Relaxed structures from a DFT study of an adatom of F on free-standing monolayer 2H-MoTe2

They can include metastable forms and reference structures, such as a clean host or a free molecule. Learned potentials proposed many of the starting structures, and made any amorphous part.

A slab (FMo36Te72, charge -1), relaxed in HSE06:
109
Lattice="21.0747 0 0 -10.5374 18.2512 0 0 0 20" pbc="T T F"
Te -0.007 2.024 7.417
Te 3.519 2.02 7.4
Te 7.03 2.026 7.409
Te 10.542 2.026 7.407
Te 14.053 2.021 7.4
Te 17.579 2.024 7.419
Te -1.751 5.062 7.422
Te 1.753 5.079 7.4
Te 5.269 5.07 7.405
Te 8.786 5.07 7.407
Te 12.302 5.07 7.407
Te 15.819 5.079 7.398
Te -3.503 8.114 7.415
Te 0 8.114 7.413
Te 3.513 8.117 7.409
Te 7.027 8.116 7.407
Te 10.544 8.116 7.406
Te 14.059 8.117 7.409
Te -5.261 11.158 7.413
Te -1.751 11.158 7.417
Te 1.758 11.158 7.415
Te 5.269 11.159 7.407
Te 8.786 11.161 7.407
Te 12.303 11.159 7.409
Te -7.018 14.203 7.415
Te -3.507 14.198 7.417
Te 0.004 14.198 7.415
Te 3.516 14.203 7.415
Te 7.02 14.202 7.4
Te 10.552 14.202 7.398
Te -8.786 17.246 7.422
Te -5.267 17.237 7.413
Te -1.752 17.236 7.415
Te 1.764 17.237 7.415
Te 5.283 17.246 7.421
Te 8.786 17.254 7.419
Mo -0.007 0.011 9.22
Mo 3.519 -0.001 9.199
Mo 7.028 0 9.198
Mo 10.542 0.002 9.198
Mo 14.056 -0.001 9.199
Mo 17.577 0.009 9.22
Mo -1.75 3.03 9.22
Mo 1.761 3.045 9.172
Mo 5.272 3.042 9.189
Mo 8.787 3.041 9.194
Mo 12.299 3.039 9.189
Mo 15.809 3.047 9.172
Mo -3.507 6.087 9.199
Mo 0.003 6.09 9.199
Mo 3.514 6.087 9.189
Mo 7.028 6.085 9.19
Mo 10.543 6.087 9.19
Mo 14.06 6.087 9.189
Mo -5.262 9.131 9.198
Mo -1.75 9.131 9.202
Mo 1.757 9.129 9.198
Mo 5.271 9.131 9.193
Mo 8.787 9.129 9.19
Mo 12.3 9.129 9.193
Mo -7.017 12.171 9.198
Mo -3.507 12.171 9.203
Mo 0.003 12.172 9.203
Mo 3.516 12.171 9.198
Mo 7.025 12.174 9.189
Mo 10.545 12.175 9.189
Mo -8.775 15.213 9.199
Mo -5.261 15.212 9.202
Mo -1.75 15.21 9.203
Mo 1.757 15.21 9.202
Mo 5.271 15.215 9.199
Mo 8.787 15.209 9.172
Te 0.007 2.032 11.017
Te 3.502 2.035 10.974
Te 7.025 2.032 10.979
Te 10.547 2.032 10.981
Te 14.07 2.035 10.975
Te 17.565 2.032 11.015
Te -1.752 5.068 10.991
Te 1.757 5.058 10.974
Te 5.269 5.07 10.974
Te 8.786 5.072 10.976
Te 12.303 5.07 10.972
Te 15.815 5.058 10.976
Te -3.508 8.112 10.986
Te 0.005 8.112 10.988
Te 3.516 8.11 10.979
Te 7.029 8.115 10.976
Te 10.542 8.115 10.978
Te 14.056 8.11 10.979
Te -5.265 11.156 10.987
Te -1.752 11.156 10.99
Te 1.762 11.156 10.985
Te 5.277 11.16 10.981
Te 8.786 11.162 10.972
Te 12.295 11.16 10.979
Te -7.023 14.2 10.986
Te -3.508 14.198 10.99
Te 0.005 14.198 10.991
Te 3.52 14.2 10.986
Te 7.041 14.21 10.975
Te 10.531 14.209 10.976
Te -8.78 17.242 10.991
Te -5.266 17.242 10.988
Te -1.752 17.242 10.985
Te 1.763 17.242 10.986
Te 5.277 17.242 10.993
Te 8.786 17.238 11.016
F 19.321 1.012 12.602

A slab (FMo36Te72, charge +1), relaxed in rev-vdW-DF2:
109
Lattice="21.2289 0 0 -10.6145 18.3848 0 0 0 20" pbc="T T F"
Te 7.078 2.046 7.43
Te 10.611 2.046 7.429
Te 0.018 2.074 7.395
Te 17.672 2.076 7.394
Te 1.777 5.119 7.426
Te 5.311 5.108 7.43
Te 8.845 5.107 7.449
Te 12.379 5.108 7.429
Te 15.912 5.121 7.425
Te -3.538 8.172 7.431
Te -0.001 8.172 7.431
Te 7.077 8.167 7.429
Te 10.613 8.167 7.429
Te -5.307 11.235 7.432
Te 1.768 11.235 7.431
Te 5.299 11.221 7.425
Te 12.39 11.22 7.426
Te -3.539 14.299 7.432
Te -0.002 14.299 7.431
Te 7.057 14.266 7.394
Te 10.634 14.266 7.395
Te -8.809 17.362 7.397
Te -5.293 17.365 7.427
Te 1.752 17.365 7.425
Te 5.269 17.363 7.395
Te 3.536 2.042 7.475
Te 14.153 2.043 7.474
Te -1.77 5.094 7.478
Te 3.538 8.17 7.451
Te 14.152 8.171 7.451
Te -1.77 11.235 7.453
Te 8.845 11.235 7.474
Te -7.087 14.305 7.479
Te 3.548 14.306 7.477
Te -1.77 17.364 7.452
Te 8.844 17.363 7.585
Mo 10.624 0.012 9.25
Mo 17.51 0.106 9.249
Mo 8.845 3.052 9.249
Mo 12.36 3.078 9.25
Mo 7.065 6.134 9.249
Mo 10.625 6.135 9.249
Mo 14.147 6.114 9.25
Mo -1.77 9.176 9.25
Mo 1.755 9.2 9.25
Mo 5.322 9.195 9.25
Mo 0.014 12.265 9.249
Mo 8.845 15.111 9.249
Mo 7.065 0.013 9.251
Mo 0.179 0.104 9.251
Mo 19.459 2.989 9.252
Mo 1.731 3.096 9.254
Mo 5.329 3.078 9.251
Mo 15.959 3.097 9.252
Mo 0.03 6.138 9.251
Mo 3.543 6.113 9.25
Mo 17.659 6.139 9.251
Mo -5.295 9.2 9.25
Mo 8.845 9.165 9.25
Mo 12.368 9.195 9.25
Mo 3.544 12.226 9.25
Mo 14.145 12.224 9.252
Mo -3.553 12.265 9.25
Mo 7.028 12.272 9.252
Mo 10.661 12.271 9.253
Mo -5.284 15.342 9.252
Mo -1.77 15.306 9.25
Mo 1.744 15.343 9.25
Mo 5.371 15.358 9.25
Mo 12.318 15.357 9.253
Mo -7.068 18.337 9.255
Mo 3.528 18.337 9.252
Te 8.843 17.362 10.634
Te 3.541 2.045 11.032
Te 14.149 2.045 11.029
Te -1.77 5.096 11.024
Te 8.845 5.107 11.049
Te 3.538 8.171 11.048
Te 14.152 8.17 11.048
Te -1.769 11.235 11.047
Te 8.844 11.231 11.03
Te -7.086 14.304 11.027
Te 3.547 14.306 11.025
Te -1.769 17.365 11.049
Te 7.08 2.047 11.07
Te 10.61 2.046 11.07
Te 0.018 2.083 11.108
Te 17.67 2.084 11.108
Te 1.778 5.124 11.078
Te 5.311 5.109 11.07
Te 12.378 5.109 11.07
Te 15.911 5.124 11.077
Te -3.538 8.173 11.069
Te -0.001 8.173 11.069
Te 7.076 8.166 11.07
Te 10.613 8.166 11.07
Te -5.306 11.234 11.07
Te 1.767 11.235 11.069
Te 5.297 11.218 11.077
Te 12.392 11.217 11.078
Te -3.537 14.298 11.07
Te -0.001 14.298 11.069
Te 7.05 14.261 11.107
Te 10.638 14.261 11.108
Te -8.802 17.359 11.109
Te -5.288 17.364 11.079
Te 1.749 17.364 11.077
Te 5.261 17.361 11.106
F 8.839 17.361 12.606

A slab (FMo36Te72, net moment 1 μB), relaxed in rev-vdW-DF2:
109
Lattice="21.2289 0 0 -10.6145 18.3848 0 0 0 20" pbc="T T F"
Te 3.55 2.036 7.331
Te 1.77 5.12 7.33
Te 3.54 8.18 7.35
Te -0.005 2.04 7.368
Te 7.085 2.039 7.35
Te 10.618 2.04 7.36
Te 14.157 2.037 7.363
Te 17.712 2.046 7.399
Te -1.774 5.086 7.383
Te 5.307 5.107 7.352
Te 8.851 5.106 7.354
Te 12.39 5.107 7.363
Te 15.926 5.113 7.364
Te -3.538 8.165 7.376
Te -0.005 8.162 7.375
Te 7.079 8.176 7.354
Te 10.618 8.173 7.36
Te 14.155 8.174 7.365
Te -5.307 11.236 7.374
Te -1.771 11.234 7.37
Te 1.766 11.236 7.365
Te 5.307 11.24 7.36
Te 8.849 11.241 7.364
Te 12.387 11.236 7.366
Te -7.081 14.303 7.377
Te -3.541 14.298 7.37
Te -0.002 14.298 7.369
Te 3.539 14.304 7.368
Te 7.074 14.306 7.364
Te 10.622 14.3 7.365
Te -8.866 17.37 7.384
Te -5.317 17.364 7.376
Te -1.77 17.361 7.365
Te 1.774 17.362 7.368
Te 5.317 17.369 7.372
Te 8.859 17.38 7.399
Mo 1.783 3.073 9.11
Mo 0.01 0.04 9.225
Mo 3.514 0.01 9.179
Mo 7.077 0.008 9.172
Mo 10.615 -0.001 9.173
Mo 17.689 -0.001 9.198
Mo -1.729 3.053 9.225
Mo 5.31 3.054 9.155
Mo 8.845 3.064 9.166
Mo 12.385 3.062 9.17
Mo 15.912 3.077 9.172
Mo -3.534 6.12 9.189
Mo -0.003 6.103 9.178
Mo 3.531 6.135 9.155
Mo 7.08 6.13 9.159
Mo 10.616 6.129 9.167
Mo 14.157 6.134 9.175
Mo -1.771 9.193 9.182
Mo 1.776 9.189 9.171
Mo 5.307 9.192 9.166
Mo 8.847 9.193 9.168
Mo 12.384 9.193 9.175
Mo 15.92 9.189 9.182
Mo -3.537 12.257 9.183
Mo -0.001 12.254 9.178
Mo 3.537 12.257 9.173
Mo 7.075 12.259 9.171
Mo 10.622 12.258 9.176
Mo 14.149 12.256 9.182
Mo -8.851 15.329 9.19
Mo -5.307 15.319 9.183
Mo -1.772 15.32 9.179
Mo 1.767 15.32 9.178
Mo 5.307 15.325 9.18
Mo 8.852 15.306 9.173
Mo 3.542 18.382 9.179
Te 7.074 2.049 10.979
Te 10.614 2.045 10.979
Te 14.152 2.044 10.985
Te 3.521 2.061 10.965
Te 17.668 2.053 10.998
Te -1.764 5.113 11.014
Te 1.776 5.083 10.965
Te 5.305 5.106 10.96
Te 8.844 5.108 10.974
Te 12.383 5.106 10.978
Te 15.916 5.106 10.994
Te -3.538 8.171 10.993
Te 0.008 8.16 10.98
Te 3.542 8.165 10.978
Te 7.076 8.169 10.975
Te 10.612 8.169 10.98
Te 14.149 8.171 10.99
Te -5.308 11.234 10.99
Te -1.767 11.235 10.993
Te 1.772 11.231 10.984
Te 5.308 11.233 10.979
Te 8.844 11.235 10.979
Te 12.382 11.232 10.99
Te -7.077 14.299 10.994
Te -3.537 14.301 10.993
Te -0.001 14.298 10.988
Te 3.538 14.298 10.986
Te 7.077 14.299 10.986
Te 10.611 14.295 10.995
Te 8.843 17.34 10.998
Te -8.838 17.366 11.015
Te -5.313 17.376 10.981
Te -1.771 17.367 10.984
Te 1.768 17.364 10.986
Te 5.304 17.362 11.002
Te -0.022 2.03 11.096
F 19.906 1.282 12.67

A slab (FMo36Te72, charge -1), relaxed in rev-vdW-DF2:
109
Lattice="21.2289 0 0 -10.6145 18.3848 0 0 0 20" pbc="T T F"
Te 0.001 2.031 7.377
Te 3.531 2.047 7.359
Te 7.073 2.039 7.367
Te 10.615 2.04 7.367
Te 14.157 2.041 7.366
Te 17.698 2.05 7.356
Te -1.765 5.106 7.372
Te 1.765 5.105 7.371
Te 5.303 5.108 7.367
Te 8.843 5.109 7.367
Te 12.385 5.11 7.367
Te 15.925 5.112 7.366
Te -3.535 8.175 7.373
Te 0 8.173 7.374
Te 3.535 8.173 7.373
Te 7.071 8.174 7.37
Te 10.613 8.177 7.367
Te 14.156 8.176 7.369
Te -5.305 11.24 7.375
Te -1.768 11.235 7.377
Te 1.769 11.235 7.376
Te 5.305 11.24 7.374
Te 8.836 11.239 7.363
Te 12.392 11.24 7.363
Te -7.084 14.304 7.383
Te -3.54 14.296 7.376
Te 0.001 14.296 7.374
Te 3.542 14.296 7.375
Te 7.086 14.304 7.381
Te 10.616 14.31 7.376
Te -8.853 17.355 7.377
Te -5.304 17.352 7.361
Te -1.767 17.358 7.369
Te 1.769 17.359 7.368
Te 5.306 17.354 7.357
Te 8.855 17.356 7.378
Mo 3.542 0 9.155
Mo 17.687 0.003 9.152
Mo -1.767 3.064 9.178
Mo 1.767 3.065 9.179
Mo 5.302 3.064 9.171
Mo 8.845 3.063 9.173
Mo 12.385 3.065 9.173
Mo 15.929 3.067 9.17
Mo -3.536 6.13 9.179
Mo 0.001 6.131 9.182
Mo 3.535 6.128 9.179
Mo 7.072 6.129 9.177
Mo 10.614 6.131 9.174
Mo 14.156 6.132 9.176
Mo -5.305 9.195 9.181
Mo -1.767 9.193 9.185
Mo 1.767 9.193 9.185
Mo 5.304 9.195 9.181
Mo 8.842 9.196 9.174
Mo 12.385 9.197 9.174
Mo -7.073 12.257 9.184
Mo -3.535 12.254 9.186
Mo 0.001 12.255 9.186
Mo 3.536 12.255 9.185
Mo 7.072 12.258 9.183
Mo 10.614 12.257 9.158
Mo -5.306 15.319 9.184
Mo -1.767 15.318 9.182
Mo 1.77 15.319 9.181
Mo 5.309 15.32 9.181
Mo 8.859 15.325 9.2
Mo 12.371 15.325 9.202
Mo -3.539 18.379 9.173
Mo 0.001 18.382 9.176
Mo 3.541 18.38 9.171
Mo 10.617 18.371 9.198
Te 0 2.035 10.994
Te 3.533 2.028 10.979
Te 7.072 2.039 10.978
Te 10.616 2.043 10.982
Te 14.16 2.041 10.976
Te 17.697 2.029 10.979
Te -1.768 5.103 10.988
Te 1.768 5.103 10.989
Te 5.305 5.101 10.984
Te 8.844 5.107 10.982
Te 12.384 5.108 10.982
Te 15.924 5.104 10.984
Te -3.539 8.17 10.99
Te 0 8.17 10.994
Te 3.538 8.169 10.99
Te 7.078 8.174 10.986
Te 10.613 8.177 10.981
Te 14.15 8.175 10.986
Te -5.308 11.236 10.994
Te -1.768 11.234 10.996
Te 1.77 11.234 10.995
Te 5.308 11.237 10.993
Te 8.854 11.248 10.982
Te 12.373 11.247 10.983
Te -7.081 14.303 10.999
Te -3.539 14.3 10.993
Te 0.002 14.301 10.992
Te 3.542 14.302 10.991
Te 7.082 14.303 10.997
Te 10.614 14.301 11.025
Te -8.845 17.363 11.019
Te -5.321 17.367 10.983
Te -1.771 17.364 10.986
Te 1.775 17.366 10.985
Te 5.323 17.368 10.98
Te 8.846 17.364 11.017
F 10.612 16.34 12.644
